Relaxed structures from a DFT study of an adlayer of atomic C on Al-terminated NiAl(100)

They can include metastable forms and reference structures, such as a clean host or a free molecule. Learned potentials proposed many of the starting structures, and made any amorphous part.

A slab (Al48CNi36), relaxed in rev-vdW-DF2 with the first 48 atoms held:
85
Lattice="10.3862 0 0 -3.9947 9.5872 0 0 0 22.5" pbc="T T F"
Al 1.997 0.4 6
Al 5.992 1.198 6
Al -0.399 1.997 6
Al 3.595 2.796 6
Al 7.59 3.595 6
Al 1.198 4.394 6
Al 5.193 5.193 6
Al -1.198 5.992 6
Al 2.796 6.791 6
Al 6.791 7.59 6
Al 0.399 8.389 6
Al 4.394 9.188 6
Ni 0 0 7.44
Ni 3.995 0.799 7.44
Ni 7.989 1.598 7.44
Ni 1.598 2.397 7.44
Ni 5.593 3.196 7.44
Ni -0.799 3.995 7.44
Ni 3.196 4.794 7.44
Ni 7.19 5.593 7.44
Ni 0.799 6.392 7.44
Ni 4.794 7.19 7.44
Ni -1.598 7.989 7.44
Ni 2.397 8.788 7.44
Al 1.997 0.4 8.881
Al 5.992 1.198 8.881
Al -0.399 1.997 8.881
Al 3.595 2.796 8.881
Al 7.59 3.595 8.881
Al 1.198 4.394 8.881
Al 5.193 5.193 8.881
Al -1.198 5.992 8.881
Al 2.796 6.791 8.881
Al 6.791 7.59 8.881
Al 0.399 8.389 8.881
Al 4.394 9.188 8.881
Ni 0 0 10.321
Ni 3.995 0.799 10.321
Ni 7.989 1.598 10.321
Ni 1.598 2.397 10.321
Ni 5.593 3.196 10.321
Ni -0.799 3.995 10.321
Ni 3.196 4.794 10.321
Ni 7.19 5.593 10.321
Ni 0.799 6.392 10.321
Ni 4.794 7.19 10.321
Ni -1.598 7.989 10.321
Ni 2.397 8.788 10.321
Al 1.966 0.398 11.8
Al 5.969 1.239 11.751
Al -0.393 1.981 11.767
Al 3.584 2.826 11.8
Al 7.573 3.594 11.767
Al 1.216 4.395 11.767
Al 5.204 5.164 11.8
Al -1.204 6.008 11.767
Al 2.82 6.75 11.751
Al 6.822 7.591 11.8
Al 0.353 8.395 11.751
Al 4.441 9.182 11.751
Ni 2.397 8.788 12.965
Ni 3.949 0.829 13.236
Ni 7.991 1.6 13.186
Ni 1.544 2.433 13.246
Ni -0.799 3.995 13.178
Ni 7.245 5.556 13.245
Ni 0.797 6.389 13.186
Ni 4.839 7.16 13.237
Ni 5.571 3.144 13.38
Ni 3.218 4.845 13.381
Ni -1.559 8.03 13.38
Ni 6.352 9.547 13.381
Al 6.009 1.103 14.605
Al -0.456 2.019 14.634
Al 7.632 3.551 14.634
Al 1.157 4.439 14.634
Al -1.141 5.971 14.634
Al 2.779 6.887 14.606
Al 0.494 8.41 14.605
Al 4.299 9.167 14.606
Al 1.987 0.462 14.666
Al 3.534 2.782 14.666
Al 5.255 5.207 14.665
Al 6.802 7.527 14.665
C 2.396 8.789 15.173

A slab (Al48C4Ni36), relaxed in rev-vdW-DF2 with the first 48 atoms held:
88
Lattice="10.3862 0 0 -3.9947 9.5872 0 0 0 22.5" pbc="T T F"
Al 1.997 0.4 6
Al 5.992 1.198 6
Al -0.399 1.997 6
Al 3.595 2.796 6
Al 7.59 3.595 6
Al 1.198 4.394 6
Al 5.193 5.193 6
Al -1.198 5.992 6
Al 2.796 6.791 6
Al 6.791 7.59 6
Al 0.399 8.389 6
Al 4.394 9.188 6
Ni 0 0 7.44
Ni 3.995 0.799 7.44
Ni 7.989 1.598 7.44
Ni 1.598 2.397 7.44
Ni 5.593 3.196 7.44
Ni -0.799 3.995 7.44
Ni 3.196 4.794 7.44
Ni 7.19 5.593 7.44
Ni 0.799 6.392 7.44
Ni 4.794 7.19 7.44
Ni -1.598 7.989 7.44
Ni 2.397 8.788 7.44
Al 1.997 0.4 8.881
Al 5.992 1.198 8.881
Al -0.399 1.997 8.881
Al 3.595 2.796 8.881
Al 7.59 3.595 8.881
Al 1.198 4.394 8.881
Al 5.193 5.193 8.881
Al -1.198 5.992 8.881
Al 2.796 6.791 8.881
Al 6.791 7.59 8.881
Al 0.399 8.389 8.881
Al 4.394 9.188 8.881
Ni 0 0 10.321
Ni 3.995 0.799 10.321
Ni 7.989 1.598 10.321
Ni 1.598 2.397 10.321
Ni 5.593 3.196 10.321
Ni -0.799 3.995 10.321
Ni 3.196 4.794 10.321
Ni 7.19 5.593 10.321
Ni 0.799 6.392 10.321
Ni 4.794 7.19 10.321
Ni -1.598 7.989 10.321
Ni 2.397 8.788 10.321
Al 6.004 1.216 11.722
Al 7.578 3.578 11.722
Al -1.187 6.01 11.722
Al 0.388 8.371 11.722
Al 1.962 0.375 11.754
Al -0.408 1.955 11.754
Al 3.604 2.838 11.754
Al 1.234 4.418 11.754
Al 5.157 5.169 11.755
Al 2.788 6.749 11.754
Al 6.799 7.632 11.754
Al 4.43 9.212 11.754
Ni 3.987 0.804 13.005
Ni -0.791 3.99 13.005
Ni 7.183 5.597 13.005
Ni 2.404 8.784 13.005
Ni 1.598 2.397 13.155
Ni 4.794 7.19 13.155
Ni 7.919 1.644 13.276
Ni 5.663 3.148 13.276
Ni 0.728 6.438 13.276
Ni -1.528 7.942 13.276
Ni -0.001 0 13.461
Ni 3.196 4.793 13.461
Al 2.063 0.416 14.618
Al -0.41 2.064 14.618
Al 3.606 2.728 14.619
Al 1.132 4.377 14.619
Al 5.259 5.209 14.618
Al 2.786 6.858 14.618
Al 6.801 7.522 14.619
Al 4.327 9.171 14.619
Al 5.921 1.091 14.752
Al 7.661 3.701 14.751
Al -1.27 5.885 14.752
Al 0.47 8.495 14.751
C 3.928 0.842 15.142
C -0.733 3.95 15.142
C 7.124 5.636 15.142
C 2.463 8.743 15.142

A slab (Al48C4Ni36), relaxed in rev-vdW-DF2 with the first 48 atoms held:
88
Lattice="10.3862 0 0 -3.9947 9.5872 0 0 0 22.5" pbc="T T F"
Al 1.997 0.4 6
Al 5.992 1.198 6
Al -0.399 1.997 6
Al 3.595 2.796 6
Al 7.59 3.595 6
Al 1.198 4.394 6
Al 5.193 5.193 6
Al -1.198 5.992 6
Al 2.796 6.791 6
Al 6.791 7.59 6
Al 0.399 8.389 6
Al 4.394 9.188 6
Ni 0 0 7.44
Ni 3.995 0.799 7.44
Ni 7.989 1.598 7.44
Ni 1.598 2.397 7.44
Ni 5.593 3.196 7.44
Ni -0.799 3.995 7.44
Ni 3.196 4.794 7.44
Ni 7.19 5.593 7.44
Ni 0.799 6.392 7.44
Ni 4.794 7.19 7.44
Ni -1.598 7.989 7.44
Ni 2.397 8.788 7.44
Al 1.997 0.4 8.881
Al 5.992 1.198 8.881
Al -0.399 1.997 8.881
Al 3.595 2.796 8.881
Al 7.59 3.595 8.881
Al 1.198 4.394 8.881
Al 5.193 5.193 8.881
Al -1.198 5.992 8.881
Al 2.796 6.791 8.881
Al 6.791 7.59 8.881
Al 0.399 8.389 8.881
Al 4.394 9.188 8.881
Ni 0 0 10.321
Ni 3.995 0.799 10.321
Ni 7.989 1.598 10.321
Ni 1.598 2.397 10.321
Ni 5.593 3.196 10.321
Ni -0.799 3.995 10.321
Ni 3.196 4.794 10.321
Ni 7.19 5.593 10.321
Ni 0.799 6.392 10.321
Ni 4.794 7.19 10.321
Ni -1.598 7.989 10.321
Ni 2.397 8.788 10.321
Al 1.997 0.399 11.693
Al 3.595 2.796 11.693
Al 5.193 5.193 11.693
Al 6.791 7.59 11.693
Al 6.028 1.184 11.768
Al -0.427 2.024 11.769
Al 7.617 3.568 11.768
Al 1.163 4.409 11.769
Al -1.163 5.977 11.768
Al 2.769 6.818 11.768
Al 0.427 8.362 11.768
Al 4.359 9.203 11.769
Ni 1.657 2.357 13.016
Ni 5.534 3.235 13.016
Ni 4.852 7.151 13.016
Ni -1.656 8.028 13.016
Ni 10.383 0.002 13.149
Ni 3.998 0.797 13.148
Ni 3.192 4.796 13.149
Ni 7.194 5.59 13.148
Ni 8.081 1.537 13.41
Ni -0.891 4.056 13.41
Ni 0.891 6.331 13.41
Ni 2.305 8.849 13.41
Al 5.906 1.325 14.632
Al -0.249 1.967 14.632
Al 7.44 3.626 14.632
Al 1.284 4.267 14.632
Al -1.285 6.119 14.632
Al 2.946 6.76 14.632
Al 0.249 8.42 14.632
Al 4.48 9.061 14.632
Al 1.998 0.4 14.673
Al 3.595 2.796 14.673
Al 5.193 5.193 14.673
Al 6.791 7.59 14.673
C 1.665 2.352 15.188
C 5.526 3.24 15.188
C 4.86 7.146 15.188
C -1.665 8.034 15.188

A slab (Al48C4Ni36), relaxed in rev-vdW-DF2 with the first 48 atoms held:
88
Lattice="10.3862 0 0 -3.9947 9.5872 0 0 0 22.5" pbc="T T F"
Al 1.997 0.4 6
Al 5.992 1.198 6
Al -0.399 1.997 6
Al 3.595 2.796 6
Al 7.59 3.595 6
Al 1.198 4.394 6
Al 5.193 5.193 6
Al -1.198 5.992 6
Al 2.796 6.791 6
Al 6.791 7.59 6
Al 0.399 8.389 6
Al 4.394 9.188 6
Ni 0 0 7.44
Ni 3.995 0.799 7.44
Ni 7.989 1.598 7.44
Ni 1.598 2.397 7.44
Ni 5.593 3.196 7.44
Ni -0.799 3.995 7.44
Ni 3.196 4.794 7.44
Ni 7.19 5.593 7.44
Ni 0.799 6.392 7.44
Ni 4.794 7.19 7.44
Ni -1.598 7.989 7.44
Ni 2.397 8.788 7.44
Al 1.997 0.4 8.881
Al 5.992 1.198 8.881
Al -0.399 1.997 8.881
Al 3.595 2.796 8.881
Al 7.59 3.595 8.881
Al 1.198 4.394 8.881
Al 5.193 5.193 8.881
Al -1.198 5.992 8.881
Al 2.796 6.791 8.881
Al 6.791 7.59 8.881
Al 0.399 8.389 8.881
Al 4.394 9.188 8.881
Ni 0 0 10.321
Ni 3.995 0.799 10.321
Ni 7.989 1.598 10.321
Ni 1.598 2.397 10.321
Ni 5.593 3.196 10.321
Ni -0.799 3.995 10.321
Ni 3.196 4.794 10.321
Ni 7.19 5.593 10.321
Ni 0.799 6.392 10.321
Ni 4.794 7.19 10.321
Ni -1.598 7.989 10.321
Ni 2.397 8.788 10.321
Al 3.632 2.813 11.703
Al 1.2 4.435 11.703
Al 5.204 5.16 11.741
Al 2.762 6.787 11.741
Al 1.978 0.365 11.752
Al 6.034 1.205 11.761
Al -0.425 1.968 11.753
Al 7.605 3.567 11.756
Al -1.208 6.033 11.76
Al 6.804 7.595 11.75
Al 0.368 8.391 11.756
Al 4.393 9.201 11.75
Ni 3.999 0.883 12.998
Ni -0.722 4.035 12.999
Ni 3.152 4.725 13.034
Ni 4.784 7.176 13.006
Ni 1.612 2.418 13.11
Ni 7.146 5.558 13.23
Ni 2.381 8.732 13.232
Ni 0.031 0.049 13.304
Ni 5.71 3.251 13.312
Ni 0.803 6.523 13.315
Ni 7.944 1.442 13.372
Ni -1.721 7.888 13.368
Al 2.06 0.471 14.599
Al 5.89 1.176 14.634
Al -0.359 2.086 14.6
Al 7.717 3.58 14.611
Al -1.184 5.891 14.635
Al 6.698 7.524 14.646
Al 0.336 8.504 14.612
Al 4.367 9.076 14.648
Al 3.597 2.771 14.686
Al 1.172 4.389 14.686
Al 5.042 5.197 14.741
Al 2.854 6.653 14.735
C 4.795 7.196 15.121
C 3.968 0.824 15.178
C -0.768 3.983 15.179
C 3.104 4.656 15.156

A slab (Al48C4Ni36), relaxed in rev-vdW-DF2 with the first 48 atoms held:
88
Lattice="10.3862 0 0 -3.9947 9.5872 0 0 0 22.5" pbc="T T F"
Al 1.997 0.4 6
Al 5.992 1.198 6
Al -0.399 1.997 6
Al 3.595 2.796 6
Al 7.59 3.595 6
Al 1.198 4.394 6
Al 5.193 5.193 6
Al -1.198 5.992 6
Al 2.796 6.791 6
Al 6.791 7.59 6
Al 0.399 8.389 6
Al 4.394 9.188 6
Ni 0 0 7.44
Ni 3.995 0.799 7.44
Ni 7.989 1.598 7.44
Ni 1.598 2.397 7.44
Ni 5.593 3.196 7.44
Ni -0.799 3.995 7.44
Ni 3.196 4.794 7.44
Ni 7.19 5.593 7.44
Ni 0.799 6.392 7.44
Ni 4.794 7.19 7.44
Ni -1.598 7.989 7.44
Ni 2.397 8.788 7.44
Al 1.997 0.4 8.881
Al 5.992 1.198 8.881
Al -0.399 1.997 8.881
Al 3.595 2.796 8.881
Al 7.59 3.595 8.881
Al 1.198 4.394 8.881
Al 5.193 5.193 8.881
Al -1.198 5.992 8.881
Al 2.796 6.791 8.881
Al 6.791 7.59 8.881
Al 0.399 8.389 8.881
Al 4.394 9.188 8.881
Ni 0 0 10.321
Ni 3.995 0.799 10.321
Ni 7.989 1.598 10.321
Ni 1.598 2.397 10.321
Ni 5.593 3.196 10.321
Ni -0.799 3.995 10.321
Ni 3.196 4.794 10.321
Ni 7.19 5.593 10.321
Ni 0.799 6.392 10.321
Ni 4.794 7.19 10.321
Ni -1.598 7.989 10.321
Ni 2.397 8.788 10.321
Al 5.991 1.166 11.727
Al 7.583 3.608 11.678
Al -1.194 5.998 11.707
Al 0.409 8.395 11.73
Al 1.993 0.426 11.777
Al -0.358 1.999 11.763
Al 3.58 2.767 11.765
Al 1.202 4.336 11.767
Al 5.171 5.229 11.757
Al 2.844 6.811 11.762
Al 6.733 7.614 11.755
Al 4.39 9.173 11.788
Ni 5.645 3.191 13.002
Ni 0.853 6.375 13.02
Ni -1.629 7.954 13.037
Ni 7.992 1.645 13.112
Ni -0.904 4.03 13.05
Ni 3.164 4.755 13.214
Ni 7.203 5.614 13.156
Ni -0.013 0.075 13.28
Ni 4.027 0.718 13.265
Ni 2.336 8.819 13.274
Ni 4.778 7.203 13.443
Ni 1.725 2.354 13.483
Al 6.037 1.269 14.616
Al -0.478 2.084 14.642
Al 3.742 2.794 14.644
Al 5.242 5.098 14.609
Al 6.853 7.544 14.629
Al 4.359 9.305 14.626
Al 2.039 0.283 14.668
Al 7.542 3.635 14.676
Al 1.036 4.404 14.736
Al 2.8 6.769 14.662
Al 0.317 8.259 14.728
Al -1.079 6.005 14.935
C 0.946 6.376 15.097
C 5.634 3.18 15.182
C -0.944 3.978 15.166
C -1.666 7.956 15.178

A slab (Al48C6Ni36), relaxed in rev-vdW-DF2 with the first 48 atoms held:
90
Lattice="10.3862 0 0 -3.9947 9.5872 0 0 0 22.5" pbc="T T F"
Al 1.997 0.4 6
Al 5.992 1.198 6
Al -0.399 1.997 6
Al 3.595 2.796 6
Al 7.59 3.595 6
Al 1.198 4.394 6
Al 5.193 5.193 6
Al -1.198 5.992 6
Al 2.796 6.791 6
Al 6.791 7.59 6
Al 0.399 8.389 6
Al 4.394 9.188 6
Ni 0 0 7.44
Ni 3.995 0.799 7.44
Ni 7.989 1.598 7.44
Ni 1.598 2.397 7.44
Ni 5.593 3.196 7.44
Ni -0.799 3.995 7.44
Ni 3.196 4.794 7.44
Ni 7.19 5.593 7.44
Ni 0.799 6.392 7.44
Ni 4.794 7.19 7.44
Ni -1.598 7.989 7.44
Ni 2.397 8.788 7.44
Al 1.997 0.4 8.881
Al 5.992 1.198 8.881
Al -0.399 1.997 8.881
Al 3.595 2.796 8.881
Al 7.59 3.595 8.881
Al 1.198 4.394 8.881
Al 5.193 5.193 8.881
Al -1.198 5.992 8.881
Al 2.796 6.791 8.881
Al 6.791 7.59 8.881
Al 0.399 8.389 8.881
Al 4.394 9.188 8.881
Ni 0 0 10.321
Ni 3.995 0.799 10.321
Ni 7.989 1.598 10.321
Ni 1.598 2.397 10.321
Ni 5.593 3.196 10.321
Ni -0.799 3.995 10.321
Ni 3.196 4.794 10.321
Ni 7.19 5.593 10.321
Ni 0.799 6.392 10.321
Ni 4.794 7.19 10.321
Ni -1.598 7.989 10.321
Ni 2.397 8.788 10.321
Al 1.966 0.403 11.717
Al 5.986 1.224 11.744
Al -0.423 1.993 11.744
Al 3.621 2.8 11.744
Al 7.576 3.606 11.734
Al 1.231 4.371 11.724
Al 5.208 5.184 11.734
Al -1.19 6.006 11.726
Al 2.801 6.767 11.744
Al 6.8 7.603 11.727
Al 0.415 8.361 11.717
Al 4.36 9.209 11.724
Ni 3.965 0.754 13.141
Ni 1.61 2.376 13.05
Ni 7.226 5.646 13.057
Ni 0.781 6.266 13.096
Ni -1.531 8.089 13.076
Ni 2.373 8.792 13.05
Ni 6.283 9.523 13.096
Ni 7.965 1.719 13.243
Ni -0.78 3.986 13.177
Ni 3.316 4.818 13.243
Ni 4.779 7.205 13.177
Ni 5.569 3.16 13.309
Al 5.95 1.135 14.606
Al 3.553 2.733 14.606
Al 7.632 3.717 14.623
Al 5.289 5.279 14.623
Al -0.355 1.955 14.725
Al 1.215 4.304 14.707
Al 2.74 6.816 14.726
Al 4.304 9.168 14.707
Al -1.194 6.168 14.887
Al 6.951 7.662 14.887
Al 1.762 0.44 14.997
Al 0.527 8.188 14.996
C -1.428 8.245 15.071
C 1.636 2.418 15.16
C 7.221 5.638 15.157
C 0.832 6.165 15.17
C 2.402 8.832 15.16
C 6.169 9.531 15.17

A slab (Al48C6Ni36), relaxed in rev-vdW-DF2 with the first 48 atoms held:
90
Lattice="10.3862 0 0 -3.9947 9.5872 0 0 0 22.5" pbc="T T F"
Al 1.997 0.4 6
Al 5.992 1.198 6
Al -0.399 1.997 6
Al 3.595 2.796 6
Al 7.59 3.595 6
Al 1.198 4.394 6
Al 5.193 5.193 6
Al -1.198 5.992 6
Al 2.796 6.791 6
Al 6.791 7.59 6
Al 0.399 8.389 6
Al 4.394 9.188 6
Ni 0 0 7.44
Ni 3.995 0.799 7.44
Ni 7.989 1.598 7.44
Ni 1.598 2.397 7.44
Ni 5.593 3.196 7.44
Ni -0.799 3.995 7.44
Ni 3.196 4.794 7.44
Ni 7.19 5.593 7.44
Ni 0.799 6.392 7.44
Ni 4.794 7.19 7.44
Ni -1.598 7.989 7.44
Ni 2.397 8.788 7.44
Al 1.997 0.4 8.881
Al 5.992 1.198 8.881
Al -0.399 1.997 8.881
Al 3.595 2.796 8.881
Al 7.59 3.595 8.881
Al 1.198 4.394 8.881
Al 5.193 5.193 8.881
Al -1.198 5.992 8.881
Al 2.796 6.791 8.881
Al 6.791 7.59 8.881
Al 0.399 8.389 8.881
Al 4.394 9.188 8.881
Ni 0 0 10.321
Ni 3.995 0.799 10.321
Ni 7.989 1.598 10.321
Ni 1.598 2.397 10.321
Ni 5.593 3.196 10.321
Ni -0.799 3.995 10.321
Ni 3.196 4.794 10.321
Ni 7.19 5.593 10.321
Ni 0.799 6.392 10.321
Ni 4.794 7.19 10.321
Ni -1.598 7.989 10.321
Ni 2.397 8.788 10.321
Al 5.99 1.192 11.699
Al 3.566 2.817 11.739
Al 7.595 3.599 11.699
Al 1.228 4.375 11.739
Al 5.163 5.213 11.739
Al -1.204 5.988 11.699
Al 2.826 6.771 11.739
Al 0.401 8.395 11.699
Al 1.974 0.386 11.762
Al -0.403 1.97 11.762
Al 6.794 7.617 11.762
Al 4.418 9.201 11.762
Ni 4.026 0.834 13.049
Ni -0.778 4.037 13.049
Ni 7.17 5.55 13.049
Ni 2.366 8.753 13.049
Ni 7.915 1.647 13.069
Ni 5.596 3.193 13.093
Ni 0.795 6.394 13.093
Ni -1.522 7.939 13.068
Ni 1.532 2.298 13.257
Ni 3.196 4.794 13.335
Ni 4.859 7.29 13.257
Ni -0.001 0.001 13.489
Al 3.638 2.806 14.604
Al 1.191 4.437 14.603
Al 5.201 5.15 14.604
Al 2.753 6.782 14.603
Al 2.148 0.317 14.768
Al -0.535 2.105 14.769
Al 6.926 7.482 14.768
Al 4.243 9.271 14.769
Al 5.992 1.039 14.937
Al 7.737 3.657 14.936
Al -1.346 5.931 14.939
Al 0.399 8.549 14.938
C 4.015 0.979 15.139
C 7.862 1.683 15.103
C -0.641 4.083 15.139
C 7.032 5.505 15.139
C -1.472 7.905 15.103
C 2.375 8.609 15.139

A slab (Al48C6Ni36), relaxed in rev-vdW-DF2 with the first 48 atoms held:
90
Lattice="10.3862 0 0 -3.9947 9.5872 0 0 0 22.5" pbc="T T F"
Al 1.997 0.4 6
Al 5.992 1.198 6
Al -0.399 1.997 6
Al 3.595 2.796 6
Al 7.59 3.595 6
Al 1.198 4.394 6
Al 5.193 5.193 6
Al -1.198 5.992 6
Al 2.796 6.791 6
Al 6.791 7.59 6
Al 0.399 8.389 6
Al 4.394 9.188 6
Ni 0 0 7.44
Ni 3.995 0.799 7.44
Ni 7.989 1.598 7.44
Ni 1.598 2.397 7.44
Ni 5.593 3.196 7.44
Ni -0.799 3.995 7.44
Ni 3.196 4.794 7.44
Ni 7.19 5.593 7.44
Ni 0.799 6.392 7.44
Ni 4.794 7.19 7.44
Ni -1.598 7.989 7.44
Ni 2.397 8.788 7.44
Al 1.997 0.4 8.881
Al 5.992 1.198 8.881
Al -0.399 1.997 8.881
Al 3.595 2.796 8.881
Al 7.59 3.595 8.881
Al 1.198 4.394 8.881
Al 5.193 5.193 8.881
Al -1.198 5.992 8.881
Al 2.796 6.791 8.881
Al 6.791 7.59 8.881
Al 0.399 8.389 8.881
Al 4.394 9.188 8.881
Ni 0 0 10.321
Ni 3.995 0.799 10.321
Ni 7.989 1.598 10.321
Ni 1.598 2.397 10.321
Ni 5.593 3.196 10.321
Ni -0.799 3.995 10.321
Ni 3.196 4.794 10.321
Ni 7.19 5.593 10.321
Ni 0.799 6.392 10.321
Ni 4.794 7.19 10.321
Ni -1.598 7.989 10.321
Ni 2.397 8.788 10.321
Al 2.021 0.394 11.722
Al -0.408 1.993 11.742
Al 3.601 2.779 11.699
Al 1.178 4.372 11.714
Al 5.214 5.204 11.722
Al -1.196 5.978 11.72
Al 2.764 6.828 11.729
Al 6.776 7.589 11.717
Al 6.009 1.204 11.753
Al 7.588 3.583 11.762
Al 0.425 8.395 11.758
Al 4.382 9.212 11.755
Ni 1.659 2.416 13.034
Ni 0.769 6.311 13.033
Ni -3.965 9.556 13.025
Ni 5.513 3.21 13.058
Ni 3.199 4.808 13.094
Ni 7.261 5.678 13.086
Ni 4.703 7.152 13.072
Ni 3.98 0.742 13.247
Ni -1.604 8.014 13.173
Ni -0.851 3.894 13.264
Ni 2.477 8.949 13.302
Ni 8.076 1.622 13.373
Al 0.434 8.297 14.599
Al 1.979 0.51 14.747
Al 5.964 1.306 14.652
Al 3.577 2.935 14.694
Al 7.485 3.689 14.741
Al 1.212 4.423 14.68
Al -1.101 5.979 14.714
Al 2.728 6.685 14.696
Al -0.218 1.937 14.764
Al 4.498 9.085 14.771
Al 5.302 5.216 14.897
Al 6.599 7.53 14.96
C -3.915 9.515 15.044
C 7.365 5.691 15.125
C 1.686 2.516 15.156
C 5.52 3.205 15.166
C 0.806 6.392 15.213
C 4.596 7.085 15.157

A slab (Al48C6Ni36), relaxed in rev-vdW-DF2 with the first 48 atoms held:
90
Lattice="10.3862 0 0 -3.9947 9.5872 0 0 0 22.5" pbc="T T F"
Al 1.997 0.4 6
Al 5.992 1.198 6
Al -0.399 1.997 6
Al 3.595 2.796 6
Al 7.59 3.595 6
Al 1.198 4.394 6
Al 5.193 5.193 6
Al -1.198 5.992 6
Al 2.796 6.791 6
Al 6.791 7.59 6
Al 0.399 8.389 6
Al 4.394 9.188 6
Ni 0 0 7.44
Ni 3.995 0.799 7.44
Ni 7.989 1.598 7.44
Ni 1.598 2.397 7.44
Ni 5.593 3.196 7.44
Ni -0.799 3.995 7.44
Ni 3.196 4.794 7.44
Ni 7.19 5.593 7.44
Ni 0.799 6.392 7.44
Ni 4.794 7.19 7.44
Ni -1.598 7.989 7.44
Ni 2.397 8.788 7.44
Al 1.997 0.4 8.881
Al 5.992 1.198 8.881
Al -0.399 1.997 8.881
Al 3.595 2.796 8.881
Al 7.59 3.595 8.881
Al 1.198 4.394 8.881
Al 5.193 5.193 8.881
Al -1.198 5.992 8.881
Al 2.796 6.791 8.881
Al 6.791 7.59 8.881
Al 0.399 8.389 8.881
Al 4.394 9.188 8.881
Ni 0 0 10.321
Ni 3.995 0.799 10.321
Ni 7.989 1.598 10.321
Ni 1.598 2.397 10.321
Ni 5.593 3.196 10.321
Ni -0.799 3.995 10.321
Ni 3.196 4.794 10.321
Ni 7.19 5.593 10.321
Ni 0.799 6.392 10.321
Ni 4.794 7.19 10.321
Ni -1.598 7.989 10.321
Ni 2.397 8.788 10.321
Al 1.972 0.404 11.735
Al 3.595 2.784 11.702
Al 1.191 4.407 11.731
Al 5.205 5.198 11.702
Al -1.197 5.998 11.719
Al 2.781 6.793 11.731
Al 6.777 7.611 11.735
Al 0.394 8.385 11.719
Al 6.039 1.216 11.764
Al -0.421 1.968 11.777
Al 7.592 3.545 11.764
Al 4.413 9.219 11.777
Ni 4.001 0.746 13.031
Ni 5.516 3.247 13.042
Ni 7.242 5.607 13.031
Ni 1.634 2.455 13.06
Ni 3.224 4.775 13.147
Ni 0.758 6.419 13.055
Ni 4.754 7.135 13.06
Ni -0.829 3.971 13.166
Ni -1.653 8.026 13.163
Ni 2.407 8.825 13.166
Ni -3.944 9.554 13.325
Ni 8.067 1.546 13.521
Al 5.869 1.295 14.728
Al -0.295 2.088 14.667
Al 7.453 3.671 14.728
Al 1.266 4.441 14.678
Al -1.071 5.953 14.714
Al 2.779 6.711 14.678
Al 0.484 8.286 14.714
Al 4.351 9.056 14.667
Al 2.037 0.478 14.753
Al 6.734 7.523 14.753
Al 3.575 2.613 14.945
Al 5.354 5.282 14.945
C 4.017 0.57 15.086
C 5.437 3.3 15.067
C 7.411 5.66 15.086
C 1.583 2.484 15.177
C 0.834 6.368 15.241
C 4.708 7.17 15.177

A slab (Al48C8Ni36), relaxed in rev-vdW-DF2 with the first 48 atoms held:
92
Lattice="10.3862 0 0 -3.9947 9.5872 0 0 0 22.5" pbc="T T F"
Al 1.997 0.4 6
Al 5.992 1.198 6
Al -0.399 1.997 6
Al 3.595 2.796 6
Al 7.59 3.595 6
Al 1.198 4.394 6
Al 5.193 5.193 6
Al -1.198 5.992 6
Al 2.796 6.791 6
Al 6.791 7.59 6
Al 0.399 8.389 6
Al 4.394 9.188 6
Ni 0 0 7.44
Ni 3.995 0.799 7.44
Ni 7.989 1.598 7.44
Ni 1.598 2.397 7.44
Ni 5.593 3.196 7.44
Ni -0.799 3.995 7.44
Ni 3.196 4.794 7.44
Ni 7.19 5.593 7.44
Ni 0.799 6.392 7.44
Ni 4.794 7.19 7.44
Ni -1.598 7.989 7.44
Ni 2.397 8.788 7.44
Al 1.997 0.4 8.881
Al 5.992 1.198 8.881
Al -0.399 1.997 8.881
Al 3.595 2.796 8.881
Al 7.59 3.595 8.881
Al 1.198 4.394 8.881
Al 5.193 5.193 8.881
Al -1.198 5.992 8.881
Al 2.796 6.791 8.881
Al 6.791 7.59 8.881
Al 0.399 8.389 8.881
Al 4.394 9.188 8.881
Ni 0 0 10.321
Ni 3.995 0.799 10.321
Ni 7.989 1.598 10.321
Ni 1.598 2.397 10.321
Ni 5.593 3.196 10.321
Ni -0.799 3.995 10.321
Ni 3.196 4.794 10.321
Ni 7.19 5.593 10.321
Ni 0.799 6.392 10.321
Ni 4.794 7.19 10.321
Ni -1.598 7.989 10.321
Ni 2.397 8.788 10.321
Al 2.017 0.372 11.745
Al 6.02 1.188 11.72
Al -0.433 2.005 11.745
Al 3.564 2.8 11.731
Al 7.596 3.604 11.732
Al 1.213 4.367 11.731
Al 5.182 5.192 11.715
Al -1.219 6.014 11.72
Al 2.8 6.78 11.715
Al 6.806 7.602 11.736
Al 0.406 8.398 11.732
Al 4.399 9.206 11.736
Ni 4.088 0.882 13.071
Ni 7.957 1.635 13.109
Ni 1.508 2.263 13.091
Ni 5.579 3.2 13.112
Ni -0.759 4.112 13.072
Ni 3.207 4.811 13.084
Ni 7.118 5.57 13.084
Ni 0.809 6.382 13.112
Ni 4.819 7.228 13.135
Ni -1.55 7.974 13.109
Ni 2.404 8.712 13.084
Ni 6.361 9.542 13.219
Al 5.094 5.141 14.682
Al 2.788 6.68 14.683
Al 6.837 7.583 14.718
Al 4.37 9.227 14.719
Al 7.666 3.725 14.796
Al 0.49 8.511 14.798
Al 3.432 2.806 14.876
Al 1.27 4.248 14.872
Al 2.324 0.407 15.02
Al -0.518 2.304 15.023
Al 6.179 0.946 15.123
C 4.261 1.039 15.075
C 7.987 1.705 15.138
C 1.423 2.134 15.072
C -0.68 4.333 15.076
Al -1.505 6.068 15.127
C -1.496 8.028 15.138
C 3.184 4.775 15.229
C 6.919 5.595 15.186
C 2.503 8.539 15.185
